Relaxed point defects in MgTi5N6 (C2/m)

Each is one defect in a periodic cell, named by the atoms that it adds and removes. Nearby atoms may have rearranged, and its site needn't be the most stable one. Unless it was free, the lattice is the bulk crystal's, which may come from another functional.

O in place of one N atom (Mg8N47OTi40), relaxed in r2SCAN:
96
Lattice="10.3795 0 -0.0052 -3.4838 0 9.7859 -3.4478 -8.9748 -4.8903" pbc="T T T"
N 0.004 -8.974 -3.675
N 5.203 -8.969 -3.675
N 2.611 -7.472 -3.651
N -2.586 -7.466 -3.633
Ti 6.041 -7.544 -2.473
Ti -1.624 -5.951 -2.497
Ti -1.731 -8.969 -2.435
Ti 3.462 -8.972 -2.445
Ti 0.897 -7.518 -2.447
Ti 3.486 -5.95 -2.444
Ti 0.877 -4.482 -2.441
N 6.916 -2.991 -1.25
N -3.453 -8.967 -1.211
N -0.877 -7.465 -1.24
N 4.335 -7.467 -1.243
N 1.733 -5.992 -1.244
O 6.932 -5.971 -1.241
N -0.868 -4.493 -1.218
N 4.342 -4.491 -1.216
N 1.729 -2.982 -1.243
Ti 2.596 -7.489 -0.006
Ti -0.004 -5.978 0.006
Mg 2.587 -4.478 -0.004
Mg 7.78 -4.495 -0.012
Ti -0.007 -3.002 -0.008
Ti 5.192 -3.003 -0.014
Ti 2.596 -1.483 -0.009
Ti 7.79 -1.487 0.003
Mg 0.003 -0.002 -0.001
Mg 5.19 -0.002 -0.002
Ti -2.564 -7.543 0.067
Ti 5.121 -5.976 0.067
N -4.323 -7.468 1.237
N 0.864 -7.472 1.247
N -1.735 -5.996 1.235
N 3.457 -5.985 1.239
N 0.858 -4.49 1.216
N 6.049 -4.494 1.203
N -1.733 -2.989 1.242
N 3.46 -2.982 1.242
N 0.866 -1.506 1.245
N 6.052 -1.505 1.24
Ti -3.458 -5.955 2.446
Ti 1.753 -5.955 2.433
Ti -0.873 -4.485 2.441
Ti 1.714 -3.022 2.444
Ti 6.908 -3.023 2.435
Ti -0.876 -1.47 2.45
Ti 4.316 -1.466 2.441
Ti -3.474 -8.972 2.454
Ti -0.859 -7.503 2.457
Ti 4.329 -7.517 2.452
Ti 4.321 -4.485 2.45
N -2.605 -7.472 3.649
N -0.013 -5.995 3.646
N 5.179 -5.992 3.647
N -0.014 -2.987 3.648
N 5.179 -2.981 3.645
N 2.584 -1.502 3.641
N 7.771 -1.507 3.645
N -0.004 -8.973 3.678
N 2.581 -7.471 3.651
N -2.599 -4.488 3.678
N 2.589 -4.485 3.675
N 5.184 -0.003 3.675
Ti -4.338 -7.49 4.892
Ti 0.848 -7.485 4.891
Ti -1.758 -5.977 4.914
Ti 3.446 -5.975 4.909
Mg 0.845 -4.497 4.88
Mg 6.042 -4.477 4.878
Ti -1.741 -3.002 4.885
Ti 3.45 -2.995 4.871
Ti 0.854 -1.505 4.887
Ti 6.044 -1.485 4.884
Mg -1.74 -0.002 4.893
Mg 3.457 -0.002 4.888
N -3.471 -5.985 6.131
N 1.725 -5.986 6.145
N -0.883 -4.486 6.108
N 4.306 -4.494 6.116
N -3.471 -2.982 6.136
N 1.714 -2.989 6.131
N -0.884 -1.504 6.137
N 4.315 -1.502 6.134
N 1.716 0.001 6.105
N 6.899 -0.001 6.106
Ti 2.543 -4.407 7.286
Ti -0.042 -3.018 7.337
Ti 5.161 -3.024 7.333
Ti -2.621 -1.468 7.338
Ti 2.566 -1.447 7.334
Ti 5.171 -0.001 7.341
N 0.838 -1.505 8.544
N 6.029 -1.503 8.536
N -1.75 -0.004 8.575

C in place of one N atom (CMg8N47Ti40), relaxed in r2SCAN:
96
Lattice="10.3795 0 -0.0052 -3.4838 0 9.7859 -3.4478 -8.9748 -4.8903" pbc="T T T"
N -2.577 -7.465 -3.654
N 2.608 -7.471 -3.65
Ti 3.47 -5.953 -2.451
Ti 0.876 -7.507 -2.449
Ti 6.069 -7.517 -2.439
Ti -1.718 -5.952 -2.449
Ti 6.063 -4.502 -2.447
N -0.858 -7.465 -1.246
N 4.311 -7.464 -1.245
N 1.728 -5.992 -1.245
N 6.919 -5.987 -1.246
N -0.857 -4.488 -1.216
N 4.332 -4.489 -1.218
N 1.729 -2.983 -1.243
N 6.92 -2.983 -1.248
Ti -2.603 -7.497 -0.015
Ti 2.592 -7.486 0
Ti 0 -5.972 0.004
Ti 5.185 -5.976 0.001
Mg -2.595 -4.493 0.001
Mg 2.594 -4.488 -0.003
Ti -0.005 -3.002 -0.001
Ti 5.19 -3.002 -0.002
Ti 2.6 -1.49 -0.005
Ti 7.788 -1.492 0.002
Mg 0.001 0 0.005
N 0.863 -7.471 1.244
N 3.459 -5.992 1.242
N 0.858 -4.487 1.216
N 6.047 -4.489 1.214
N -1.732 -2.99 1.238
N 3.462 -2.985 1.24
N 0.871 -1.51 1.236
N 6.056 -1.504 1.241
N 3.458 0 1.211
N 8.636 0 1.21
N -4.329 -7.464 1.257
N -1.723 -5.987 1.253
Ti -0.874 -7.502 2.444
Ti 4.317 -7.507 2.447
Ti -3.462 -5.952 2.446
Ti 1.722 -5.954 2.447
Ti -0.869 -4.472 2.449
Ti 4.318 -4.487 2.443
Ti 1.73 -3.023 2.442
Ti 6.918 -3.022 2.439
Ti 4.324 -1.468 2.441
Ti 1.726 0 2.442
Ti 6.91 0 2.445
Ti -0.863 -1.458 2.456
N -2.607 -7.471 3.648
N 2.582 -7.471 3.649
N -0.012 -5.992 3.648
N 5.177 -5.992 3.647
N -0.013 -2.988 3.649
N 5.176 -2.983 3.645
N 2.59 -1.51 3.645
N 7.759 -1.511 3.645
N -2.6 -4.486 3.677
N 2.591 -4.487 3.675
C 0.014 0 3.661
N 5.185 0 3.673
Ti -4.332 -7.485 4.89
Ti 0.856 -7.483 4.897
Ti -1.741 -5.973 4.893
Ti 3.443 -5.973 4.89
Mg 0.853 -4.482 4.891
Mg 6.042 -4.487 4.887
Ti -1.747 -2.999 4.896
Ti 3.448 -3.003 4.895
Ti 0.845 -1.478 4.875
Ti 6.039 -1.489 4.89
Mg 3.443 0 4.889
Mg 8.624 0 4.896
N -3.47 -5.99 6.136
N 1.715 -5.985 6.129
N -0.884 -4.486 6.11
N 4.306 -4.487 6.106
N -3.473 -2.983 6.138
N 1.725 -2.988 6.143
N -0.881 -1.511 6.148
N 4.311 -1.504 6.134
N 1.712 0 6.116
N 6.895 0 6.108
Ti -2.614 -4.488 7.338
Ti -0.014 -3.023 7.337
Ti 5.17 -3.02 7.337
Ti -2.615 -1.467 7.342
Ti 2.574 -1.473 7.334
Ti -0.02 0 7.338
Ti 5.167 0 7.34
N 0.841 -1.504 8.539
N 6.03 -1.504 8.539
N -1.746 0 8.568
N 3.443 0 8.566
Mg 1.711 0 9.78

S in place of one N atom (Mg8N47STi40), relaxed in r2SCAN:
96
Lattice="10.3795 0 -0.0052 -3.4838 0 9.7859 -3.4478 -8.9748 -4.8903" pbc="T T T"
N -2.573 -7.478 -3.657
N 2.617 -7.474 -3.654
Ti 5.99 -7.622 -2.533
Ti -1.535 -5.953 -2.548
Ti -1.723 -8.969 -2.439
Ti 0.912 -7.522 -2.449
Ti 3.486 -5.949 -2.446
N 6.917 -2.972 -1.254
N -0.846 -7.477 -1.243
N 4.309 -7.478 -1.244
N 1.736 -5.991 -1.244
S 6.935 -5.969 -1.226
N -0.838 -4.479 -1.221
N 4.32 -4.477 -1.217
N 1.732 -2.976 -1.241
Mg -5.187 -8.97 0.003
Ti 2.587 -7.494 -0.002
Ti 0.004 -5.981 0.01
Mg 2.578 -4.472 -0.002
Ti 0.017 -2.993 -0.015
Ti 5.185 -2.998 -0.012
Ti 2.602 -1.481 -0.008
Ti 7.786 -1.473 -0.004
Mg 5.191 -0.001 -0.001
Ti -2.529 -7.611 0.131
Ti 5.048 -5.971 0.132
Mg -2.523 -4.367 0.098
N 3.451 -8.974 1.217
N 0.864 -7.474 1.25
N 0.858 -4.487 1.219
N 6.039 -4.481 1.23
N 3.458 -2.981 1.245
N 0.871 -1.506 1.244
N 6.049 -1.508 1.239
N 3.457 0.001 1.213
N 8.635 -0.03 1.18
N -4.33 -7.479 1.266
N -1.717 -5.998 1.261
N 3.416 -5.982 1.267
N -1.712 -2.961 1.271
Ti 1.751 -5.953 2.441
Ti 1.716 -3.019 2.444
Ti 4.315 -1.464 2.439
Ti 6.9 -0.009 2.444
Ti -0.847 -7.504 2.464
Ti 4.324 -7.522 2.465
Ti -3.453 -5.956 2.455
Ti -0.859 -4.488 2.459
Ti 4.316 -4.48 2.46
Ti 6.894 -3.017 2.455
Ti -0.873 -1.48 2.454
N -2.598 -7.475 3.65
N -0.01 -5.993 3.647
N -0.011 -2.988 3.649
N 5.181 -2.976 3.647
N 2.586 -1.497 3.637
N 7.77 -1.506 3.648
N 2.58 -7.474 3.655
N 5.181 -5.992 3.651
N -2.594 -4.485 3.678
N 2.586 -4.48 3.68
N -0.002 -0.014 3.676
N 5.187 -0.005 3.675
Ti -4.33 -7.494 4.883
Ti 0.847 -7.482 4.883
Ti -1.747 -5.977 4.913
Ti 3.448 -5.975 4.907
Mg 0.841 -4.496 4.872
Mg 6.049 -4.47 4.869
Ti -1.739 -2.997 4.884
Ti 3.457 -2.988 4.854
Ti 0.854 -1.511 4.882
Ti 6.05 -1.481 4.889
Mg 3.47 -0.009 4.888
N -3.423 -5.983 6.095
N 1.712 -5.986 6.123
N -0.876 -4.481 6.105
N 4.316 -4.479 6.094
N -3.466 -2.98 6.135
N 1.691 -2.954 6.098
N -0.887 -1.499 6.138
N 4.321 -1.502 6.133
N 1.743 -0.031 6.132
Ti 2.505 -4.329 7.224
Ti -2.594 -4.474 7.342
Ti -0.058 -3.011 7.337
Ti 5.166 -3.02 7.326
Ti -2.622 -1.465 7.333
Ti 2.572 -1.44 7.344
Ti 5.176 0 7.34
Ti -0.027 -0.007 7.356
N 0.839 -1.505 8.549
N 6.033 -1.505 8.533
N -1.747 -0.006 8.574
N 3.443 0 8.57
Mg -3.472 -0.009 9.776

Cl in place of one N atom (ClMg8N47Ti40), relaxed in r2SCAN:
96
Lattice="10.3795 0 -0.0052 -3.4838 0 9.7859 -3.4478 -8.9748 -4.8903" pbc="T T T"
N 0.007 -8.974 -3.678
N 2.618 -7.477 -3.657
N -2.582 -7.47 -3.639
Ti 5.959 -7.663 -2.562
Ti -1.485 -5.958 -2.577
Ti 0.923 -7.525 -2.455
Ti -1.731 -8.968 -2.435
Ti 3.494 -5.949 -2.443
N 6.912 -2.993 -1.256
N -3.452 -8.966 -1.214
N -0.868 -7.468 -1.24
N 4.324 -7.469 -1.241
N 1.736 -5.993 -1.245
Cl 6.937 -5.961 -1.226
N -0.856 -4.491 -1.223
N 4.338 -4.487 -1.217
N 1.73 -2.978 -1.24
Mg 5.191 -8.97 -0.003
Ti 2.581 -7.5 -0.007
Ti -0.001 -5.982 0.011
Mg 2.572 -4.47 -0.005
Ti 0.017 -2.992 -0.016
Ti 5.183 -3.004 -0.015
Ti 2.601 -1.48 -0.009
Ti 7.789 -1.469 0.01
Mg 5.19 -0.004 -0.003
Mg -2.518 -4.352 0.108
Ti -2.507 -7.646 0.166
Ti 5.006 -5.973 0.172
N 0.86 -7.477 1.249
N -1.731 -5.999 1.243
N 0.855 -4.488 1.217
N 6.043 -4.49 1.214
N 3.456 -2.982 1.243
N 0.869 -1.507 1.243
N 6.045 -1.512 1.236
N 8.633 -0.038 1.173
N -4.327 -7.473 1.252
N 3.404 -5.98 1.269
N -1.713 -2.96 1.273
Ti -3.456 -5.957 2.449
Ti 1.754 -5.954 2.438
Ti 1.714 -3.021 2.441
Ti 4.317 -1.463 2.437
Ti 6.892 -0.011 2.445
Ti -0.846 -7.503 2.468
Ti 4.318 -7.526 2.47
Ti -0.862 -4.482 2.457
Ti 4.313 -4.479 2.463
Ti 6.888 -3.019 2.456
Ti -0.876 -1.485 2.455
N -2.598 -7.477 3.648
N -0.013 -5.995 3.645
N -0.014 -2.989 3.649
N 5.18 -2.977 3.647
N 2.583 -1.496 3.633
N 7.767 -1.509 3.648
N 2.577 -7.477 3.657
N 5.179 -5.994 3.652
N -2.597 -4.486 3.676
N 2.582 -4.48 3.681
N 5.183 -0.007 3.676
Ti 3.456 -2.985 4.839
Ti -4.328 -7.499 4.873
Ti 0.841 -7.484 4.877
Ti -1.752 -5.979 4.915
Ti 3.445 -5.976 4.913
Mg 0.833 -4.502 4.865
Mg 6.046 -4.468 4.864
Ti -1.744 -2.999 4.882
Ti 0.846 -1.522 4.878
Ti 6.047 -1.482 4.892
Mg 3.473 -0.011 4.884
N -3.416 -5.981 6.084
N 1.721 -5.983 6.139
N -0.877 -4.482 6.104
N 4.308 -4.492 6.113
N -3.47 -2.982 6.134
N 1.681 -2.951 6.086
N -0.893 -1.5 6.136
N 4.32 -1.504 6.133
N 1.746 -0.039 6.135
N 6.896 0 6.107
Ti 2.478 -4.287 7.189
Ti -2.592 -4.472 7.344
Ti -0.075 -3.007 7.336
Ti 5.16 -3.027 7.324
Ti -2.625 -1.466 7.331
Ti 2.57 -1.434 7.342
Ti 5.173 -0.003 7.342
Ti -0.032 -0.008 7.36
N 6.028 -1.509 8.532
N 0.836 -1.507 8.55
N -1.751 -0.009 8.575
N 3.441 -0.003 8.57
Mg -3.47 -0.012 9.772

P in place of one N atom (Mg8N47PTi40), relaxed in r2SCAN:
96
Lattice="10.3795 0 -0.0052 -3.4838 0 9.7859 -3.4478 -8.9748 -4.8903" pbc="T T T"
N -2.571 -7.487 -3.673
N 2.611 -7.475 -3.654
Ti 6.011 -7.596 -2.523
Ti -1.583 -5.956 -2.535
Ti 3.468 -5.953 -2.451
Ti 0.893 -7.52 -2.447
N 6.917 -2.959 -1.252
N -0.836 -7.488 -1.245
N 4.291 -7.485 -1.247
N 1.73 -5.993 -1.246
P 6.931 -5.971 -1.217
N -0.828 -4.473 -1.221
N 4.303 -4.473 -1.219
N 1.728 -2.978 -1.243
Mg 5.191 -8.967 -0.005
Ti 2.581 -7.496 0.001
Ti 0.005 -5.981 0.007
Mg 2.576 -4.478 -0.002
Ti 0.019 -2.994 -0.012
Ti 5.18 -2.996 -0.004
Ti 2.599 -1.485 -0.005
Ti 7.778 -1.476 -0.015
Mg 5.188 0 -0.002
Ti -2.539 -7.596 0.094
Ti 5.063 -5.97 0.097
Mg -2.52 -4.359 0.105
N 0.861 -7.476 1.247
N 0.855 -4.488 1.217
N 6.033 -4.474 1.24
N 3.455 -2.984 1.244
N 0.869 -1.507 1.242
N 6.048 -1.507 1.239
N 3.455 -0.002 1.211
N 8.628 -0.03 1.182
N -4.335 -7.487 1.276
N -1.711 -5.997 1.273
N 3.414 -5.988 1.269
N -1.711 -2.956 1.274
Ti 1.725 -8.974 2.447
Ti 1.733 -5.954 2.447
Ti 1.718 -3.021 2.444
Ti 4.312 -1.467 2.439
Ti 1.729 -0.003 2.444
Ti 6.901 -0.009 2.443
Ti -0.855 -7.508 2.458
Ti 4.317 -7.521 2.46
Ti -3.46 -5.958 2.456
Ti -0.86 -4.494 2.462
Ti 4.312 -4.481 2.456
Ti 6.894 -3.016 2.458
Ti -0.873 -1.478 2.453
N -2.603 -7.476 3.648
N -0.013 -5.993 3.648
N 5.178 -5.993 3.647
N -0.012 -2.989 3.648
N 5.178 -2.977 3.646
N 2.584 -1.501 3.639
N 7.769 -1.504 3.647
N 2.579 -7.476 3.651
N -2.598 -4.486 3.676
N 2.584 -4.483 3.678
N -0.003 -0.029 3.672
N 5.186 -0.006 3.673
Ti -4.335 -7.494 4.885
Ti 0.847 -7.483 4.884
Ti -1.742 -5.976 4.902
Ti 3.445 -5.977 4.89
Mg 0.842 -4.492 4.877
Mg 6.048 -4.476 4.872
Ti -1.742 -2.996 4.887
Ti 3.454 -2.994 4.863
Ti 0.851 -1.505 4.884
Ti 6.048 -1.484 4.89
Mg 3.464 -0.012 4.889
N -3.427 -5.989 6.099
N 1.7 -5.991 6.109
N -0.88 -4.483 6.105
N 4.315 -4.474 6.08
N -3.47 -2.982 6.134
N 1.693 -2.954 6.101
N -0.886 -1.501 6.136
N 4.318 -1.505 6.133
N 1.736 -0.034 6.135
N 6.897 -0.001 6.105
Ti 2.515 -4.371 7.243
Ti -2.601 -4.476 7.338
Ti -0.048 -3.016 7.337
Ti 5.171 -3.017 7.327
Ti -2.62 -1.465 7.332
Ti 2.576 -1.455 7.346
Ti -0.027 -0.012 7.351
N 0.837 -1.506 8.546
N 6.031 -1.506 8.533
N -1.747 -0.007 8.569
N 3.44 -0.002 8.568
Mg -3.478 -0.011 9.775

B in place of one N atom (BMg8N47Ti40), relaxed in r2SCAN:
96
Lattice="10.3795 0 -0.0052 -3.4838 0 9.7859 -3.4478 -8.9748 -4.8903" pbc="T T T"
N -2.572 -7.458 -3.663
N 2.607 -7.471 -3.651
Ti 6.055 -7.496 -2.453
Ti 3.471 -5.953 -2.451
Ti 0.881 -7.504 -2.45
Ti -1.715 -5.952 -2.45
Ti 6.066 -4.505 -2.445
N -0.85 -7.457 -1.247
N 4.299 -7.458 -1.245
N 1.727 -5.99 -1.245
N 6.919 -5.979 -1.245
N -0.856 -4.488 -1.217
N 4.332 -4.489 -1.218
N 1.729 -2.984 -1.242
N 6.92 -2.981 -1.248
Ti -2.593 -7.474 0.001
Ti 2.589 -7.485 -0.001
Ti 0.003 -5.97 0.003
Ti 5.184 -5.977 0.002
Mg -2.596 -4.491 -0.001
Mg 2.594 -4.489 -0.003
Ti -0.004 -3.003 -0.002
Ti 5.19 -3.003 -0.002
Ti 2.603 -1.492 -0.01
Ti 7.786 -1.491 0.002
Mg 0.001 0 0.01
N 0.863 -7.47 1.244
N 3.459 -5.992 1.242
N 0.859 -4.488 1.216
N 6.047 -4.49 1.214
N -1.734 -2.996 1.231
N 3.463 -2.986 1.239
N 0.876 -1.517 1.228
N 6.055 -1.504 1.24
N 3.459 0 1.209
N 8.629 0 1.207
N -4.333 -7.458 1.267
N -1.716 -5.981 1.257
Ti -0.875 -7.503 2.445
Ti 4.318 -7.506 2.449
Ti -3.463 -5.95 2.447
Ti 1.722 -5.955 2.447
Ti 4.317 -4.487 2.441
Ti 1.733 -3.023 2.44
Ti 6.918 -3.022 2.439
Ti -0.876 -1.479 2.443
Ti 4.328 -1.47 2.44
Ti 1.735 0 2.433
Ti 6.909 0 2.447
Ti -0.865 -4.47 2.451
N -2.607 -7.471 3.648
N 2.581 -7.471 3.649
N -0.011 -5.994 3.647
N 5.177 -5.991 3.649
N 5.175 -2.984 3.645
N 2.598 -1.518 3.643
N 7.747 -1.517 3.645
N -2.599 -4.486 3.678
N 2.592 -4.487 3.673
N -0.013 -2.996 3.65
B 0.026 0 3.654
N 5.185 0 3.673
Ti -4.329 -7.483 4.886
Ti 0.855 -7.484 4.897
Ti -1.741 -5.971 4.894
Ti 3.443 -5.972 4.888
Mg 0.852 -4.483 4.889
Mg 6.042 -4.486 4.887
Ti -1.748 -2.998 4.898
Ti 3.451 -3.005 4.894
Ti 0.855 -1.501 4.892
Ti 6.037 -1.49 4.889
Mg 3.437 0 4.886
Mg 8.602 0 4.911
N -3.469 -5.989 6.135
N 1.714 -5.979 6.121
N -0.885 -4.485 6.11
N 4.307 -4.487 6.106
N -3.473 -2.983 6.138
N 1.732 -2.993 6.147
N 4.311 -1.504 6.135
N 1.714 0 6.124
N 6.888 0 6.113
N -0.885 -1.517 6.158
Ti -2.615 -4.488 7.337
Ti -0.016 -3.025 7.337
Ti 5.169 -3.02 7.337
Ti -2.614 -1.469 7.345
Ti 2.572 -1.472 7.335
Ti -0.023 0 7.338
Ti 5.167 0 7.341
N 0.841 -1.504 8.539
N 6.029 -1.504 8.539
N -1.746 0 8.568
N 3.444 0 8.565
Mg 1.713 0 9.779
